Relaxed surfaces of HfTi3Sb4Fe4 (P-43m)

Miller indices refer to the conventional cell with roughly a = 6.0 Å. A slab's termination, or an adsorbate's site, needn't be the most stable one. Unless it was free, the lattice is the bulk crystal's, which may come from another functional.

A (100) slab (8 Fe, 2 Hf, 8 Sb and 6 Ti atoms, net moment 7.9 μB), relaxed in r2SCAN with the first 10 atoms held:
24
Lattice="6.0341 0 0 0 6.0341 0 0 0 27.0682" pbc="T T F"
Hf 0 0 12.001
Sb 3.017 0 12.001
Sb 0 3.017 12.001
Ti 3.017 3.017 12.001
Fe 1.533 1.533 13.534
Fe 4.501 4.501 13.534
Sb 0 0 15.018
Ti 3.017 0 15.018
Ti 0 3.017 15.018
Sb 3.017 3.017 15.018
Fe 4.533 4.533 7.64
Sb 0.079 0.079 8.928
Sb 2.944 2.944 8.903
Ti 5.992 3.062 9.097
Ti 3.062 5.992 9.097
Fe 4.498 1.539 10.443
Fe 1.539 4.498 10.443
Fe 4.506 1.528 16.523
Fe 1.528 4.506 16.523
Ti 3.001 3.001 17.905
Hf 0.008 0.008 17.995
Sb 5.987 3.056 18.079
Sb 3.056 5.987 18.079
Fe 1.568 1.568 19.45

A (100) slab (8 Fe, 2 Hf, 8 Sb and 6 Ti atoms, net moment 8 μB), relaxed in r2SCAN with the first 12 atoms held:
24
Lattice="6.0341 0 0 0 6.0341 0 0 0 25.5351" pbc="T T F"
Fe 4.501 1.533 10.468
Fe 1.533 4.501 10.468
Hf 0 0 12.001
Sb 3.017 0 12.001
Sb 0 3.017 12.001
Ti 3.017 3.017 12.001
Fe 1.533 1.533 13.534
Fe 4.501 4.501 13.534
Sb 0 0 15.018
Ti 3.017 0 15.018
Ti 0 3.017 15.018
Sb 3.017 3.017 15.018
Fe 1.508 1.508 7.511
Fe 4.526 4.526 7.511
Sb 3.017 3.017 8.943
Sb 0 0 8.95
Ti 3.017 0 9.073
Ti 0 3.017 9.073
Fe 4.502 1.533 16.548
Fe 1.533 4.502 16.548
Ti 3.017 3.017 17.903
Hf 0 0 17.976
Sb 3.017 0 18.08
Sb 0 3.017 18.08

A (110) slab (12 Fe, 3 Hf, 12 Sb and 9 Ti atoms, net moment 11.9 μB), relaxed in r2SCAN with the first 12 atoms held:
36
Lattice="6.0341 0 0 0 8.5335 0 0 0 25.7016" pbc="T T F"
Fe 1.533 0 11.836
Sb 0 2.133 11.801
Ti 3.017 2.133 11.801
Fe 1.533 4.267 11.767
Sb 0 6.4 11.801
Ti 3.017 6.4 11.801
Ti 0 0 13.935
Sb 3.017 0 13.935
Fe 4.501 2.099 13.935
Hf 0 4.267 13.935
Sb 3.017 4.267 13.935
Fe 4.501 6.435 13.935
Sb 6.014 2.142 7.449
Sb 6.014 6.392 7.449
Fe 1.533 0 7.463
Fe 1.481 4.267 7.548
Ti 3.115 2.131 7.709
Ti 3.115 6.403 7.709
Hf 0.031 0 9.64
Sb 3.038 0 9.71
Fe 4.487 2.165 9.663
Ti 0.015 4.267 9.676
Sb 3.022 4.267 9.696
Fe 4.487 6.369 9.663
Fe 1.513 0 16.039
Sb 0.012 2.123 16.041
Sb 0.012 6.411 16.041
Ti 3.035 2.131 16.057
Fe 1.521 4.267 16.114
Ti 3.035 6.403 16.057
Ti 0.057 4.267 18.04
Hf 0.092 0 18.12
Fe 4.478 2.166 18.192
Fe 4.478 6.368 18.192
Sb 3.023 0 18.276
Sb 2.967 4.267 18.3

A (111) slab (12 Fe, 3 Hf, 12 Sb and 9 Ti atoms, net moment 15.4 μB), relaxed in r2SCAN with the first 12 atoms held:
36
Lattice="8.5335 0 0 4.2667 7.3902 0 0 0 23.7094" pbc="T T F"
Sb 0 0 10.984
Sb 4.267 0 10.984
Sb 2.133 3.695 10.984
Sb 6.4 3.695 10.984
Fe 2.099 1.212 11.841
Fe 6.435 1.212 11.841
Fe 4.267 4.967 11.841
Fe 8.533 4.927 11.897
Hf 4.267 2.463 12.726
Ti 8.533 2.463 12.726
Ti 6.4 6.159 12.726
Ti 10.667 6.159 12.726
Sb 8.533 2.441 7.545
Sb 4.267 2.463 7.513
Sb 6.38 6.17 7.545
Sb 10.686 6.17 7.545
Fe 0 0 8.332
Fe 4.267 0.038 8.265
Fe 2.166 3.676 8.265
Fe 6.367 3.676 8.265
Ti 2.143 1.237 9.29
Ti 6.39 1.237 9.29
Ti 4.267 4.915 9.29
Hf 8.533 4.927 9.266
Sb 2.104 1.215 14.466
Sb 6.429 1.215 14.466
Sb 8.533 4.927 14.463
Sb 4.267 4.96 14.466
Fe 4.267 2.463 15.362
Fe 8.533 2.484 15.355
Fe 6.418 6.148 15.355
Fe 10.649 6.148 15.355
Ti 4.267 0.012 16.032
Ti 2.144 3.689 16.032
Ti 6.389 3.689 16.032
Hf 0 0 16.253

A (221) slab (24 Fe, 6 Hf, 24 Sb and 18 Ti atoms, net moment 29.8 μB), relaxed in r2SCAN with the first 28 atoms held:
72
Lattice="8.5335 0 0 4.2667 12.8002 0 0 0 27.0682" pbc="T T F"
Hf 4.267 4.267 11.523
Ti 8.533 4.267 11.523
Sb 6.4 10.667 11.523
Sb 10.667 10.667 11.523
Fe 4.267 12.124 12.001
Fe 8.533 12.101 12.066
Ti 2.133 0.711 12.528
Ti 6.4 0.711 12.528
Sb 4.267 7.111 12.528
Sb 8.533 7.111 12.528
Fe 6.435 8.51 13.023
Fe 10.632 8.51 13.023
Sb 2.133 3.556 13.534
Sb 6.4 3.556 13.534
Hf 4.267 9.956 13.534
Ti 8.533 9.956 13.534
Fe 8.533 5.013 14.012
Fe 4.267 4.989 14.078
Sb 0 0 14.54
Sb 4.267 0 14.54
Ti 2.133 6.4 14.54
Ti 6.4 6.4 14.54
Fe 2.168 1.399 15.034
Fe 6.365 1.399 15.034
Ti 4.267 2.844 15.545
Hf 8.533 2.844 15.545
Sb 6.4 9.245 15.545
Sb 10.667 9.245 15.545
Sb 6.392 12.29 7.516
Sb 10.675 12.29 7.516
Fe 4.267 0.877 8.006
Fe 8.533 0.8 8.081
Sb 4.267 8.577 8.512
Sb 8.533 8.582 8.529
Ti 2.131 2.22 8.8
Ti 6.403 2.22 8.8
Fe 6.364 9.994 8.864
Fe 10.703 9.994 8.864
Sb 2.114 4.953 9.507
Sb 6.419 4.953 9.507
Hf 8.533 11.472 9.515
Ti 4.267 11.462 9.568
Fe 4.267 6.412 9.871
Fe 8.533 6.403 9.923
Ti 6.394 7.872 10.514
Ti 10.673 7.872 10.514
Sb 4.267 1.447 10.62
Sb 8.533 1.449 10.618
Fe 2.103 2.803 11.049
Fe 6.43 2.803 11.049
Fe 4.267 10.684 16.123
Fe 8.533 10.691 16.05
Sb 4.267 5.74 16.539
Sb 8.533 5.729 16.557
Ti 6.383 12.142 16.577
Ti 10.684 12.142 16.577
Fe 6.372 7.123 17.084
Fe 10.695 7.123 17.084
Sb 2.151 2.178 17.496
Sb 6.383 2.178 17.496
Ti 4.267 8.575 17.54
Hf 8.533 8.567 17.637
Fe 4.267 3.606 17.996
Fe 8.533 3.597 18.123
Ti 2.199 4.933 18.413
Ti 6.335 4.933 18.413
Sb 8.533 11.372 18.631
Sb 4.267 11.318 18.662
Fe 2.129 0.007 19.054
Fe 6.405 0.007 19.054
Ti 8.533 1.475 19.263
Hf 4.267 1.656 19.469

A (210) slab (16 Fe, 4 Hf, 16 Sb and 12 Ti atoms, net moment 16 μB), relaxed in r2SCAN with the first 18 atoms held:
48
Lattice="6.0341 0 0 0 13.4926 0 0 0 25.1524" pbc="T T F"
Fe 1.533 3.384 10.84
Fe 4.501 10.152 10.884
Sb 0 5.397 11.548
Ti 3.017 5.397 11.548
Ti 0 12.143 11.548
Sb 3.017 12.143 11.548
Fe 4.501 0.642 12.211
Fe 1.533 7.41 12.255
Hf 0 2.699 12.897
Sb 3.017 2.699 12.897
Sb 0 9.445 12.897
Ti 3.017 9.445 12.897
Fe 1.533 11.48 13.539
Fe 4.501 4.755 13.583
Sb 0 0 14.246
Ti 3.017 0 14.246
Ti 0 6.746 14.246
Sb 3.017 6.746 14.246
Sb 5.987 6.664 7.435
Sb 2.947 13.428 7.417
Hf 6.01 13.375 7.685
Ti 3.012 6.641 7.763
Fe 1.534 8.697 8.083
Fe 4.459 1.954 8.162
Sb 3.023 4.003 8.844
Ti 0.035 4.112 8.886
Sb 0.032 10.751 8.866
Ti 3.084 10.876 8.907
Fe 4.481 6.021 9.523
Fe 1.512 12.79 9.566
Ti 3.041 1.291 10.207
Sb 0.02 1.359 10.209
Hf 0.037 8.058 10.171
Sb 3.046 8.117 10.229
Fe 4.495 8.745 14.9
Fe 1.526 2.01 14.958
Ti 3.013 4.008 15.508
Sb 0.015 4.08 15.594
Hf 0.01 10.759 15.589
Sb 3.04 10.818 15.598
Fe 1.475 6.109 16.326
Fe 4.438 12.923 16.317
Ti 3.029 8.151 16.745
Ti 5.982 1.43 16.762
Sb 2.838 1.343 17.145
Sb 5.901 8.063 17.103
Fe 4.453 3.325 17.512
Fe 1.564 9.97 17.604

A (310) slab (24 Fe, 6 Hf, 24 Sb and 18 Ti atoms, net moment 25.9 μB), relaxed in r2SCAN with the first 24 atoms held:
72
Lattice="6.0341 0 0 0 19.0814 0 0 0 25.5414" pbc="T T F"
Ti 0 0 11.347
Sb 3.017 0 11.347
Fe 1.533 4.786 11.316
Hf 0 9.541 11.347
Sb 3.017 9.541 11.347
Fe 1.533 14.296 11.378
Fe 4.501 1.877 12.286
Sb 0 6.678 12.301
Ti 3.017 6.678 12.301
Fe 4.501 11.48 12.317
Sb 0 16.219 12.301
Ti 3.017 16.219 12.301
Fe 1.533 18.143 13.224
Hf 0 3.816 13.255
Sb 3.017 3.816 13.255
Fe 1.533 8.571 13.287
Ti 0 13.357 13.255
Sb 3.017 13.357 13.255
Sb 0 0.954 14.21
Ti 3.017 0.954 14.21
Fe 4.501 5.755 14.225
Sb 0 10.495 14.21
Ti 3.017 10.495 14.21
Fe 4.501 15.234 14.194
Sb 2.939 1.895 7.434
Sb 2.943 11.385 7.429
Fe 1.517 6.703 7.611
Fe 1.656 16.342 7.553
Hf 6.02 1.802 7.686
Ti 6.015 11.337 7.755
Fe 4.491 3.772 8.447
Sb 5.966 8.556 8.435
Fe 4.488 13.222 8.437
Sb 6.001 18.1 8.446
Ti 2.993 8.638 8.557
Ti 3.027 18.23 8.568
Sb 3.052 5.712 9.426
Fe 1.5 10.497 9.399
Sb 3.079 15.248 9.428
Hf 0.049 15.264 9.436
Fe 1.492 0.929 9.475
Ti 0.001 5.738 9.505
Ti 3.038 2.819 10.366
Sb 0.018 2.868 10.408
Fe 4.486 7.613 10.373
Sb 0.022 12.413 10.426
Ti 3.033 12.365 10.37
Fe 4.511 17.203 10.399
Sb 3.037 7.633 15.148
Fe 1.472 12.407 15.13
Sb 3.054 17.178 15.117
Fe 1.538 2.835 15.211
Ti 0.012 7.68 15.182
Hf 0.062 17.16 15.237
Ti 2.958 14.34 15.934
Ti 3.045 4.754 16.049
Fe 4.494 0.023 16.139
Sb 0.062 4.805 16.138
Fe 4.449 9.594 16.103
Sb 6.019 14.32 16.155
Ti 6.013 1.843 17.005
Hf 5.987 11.44 17.046
Sb 2.97 1.901 17.144
Fe 1.501 6.804 17.125
Sb 2.969 11.599 17.11
Fe 1.69 16.122 17.307
Ti 2.947 8.808 17.76
Ti 3.163 18.184 17.814
Fe 4.556 3.769 17.93
Fe 4.13 13.871 17.995
Sb 5.92 8.643 18.085
Sb 0.039 18.164 18.089
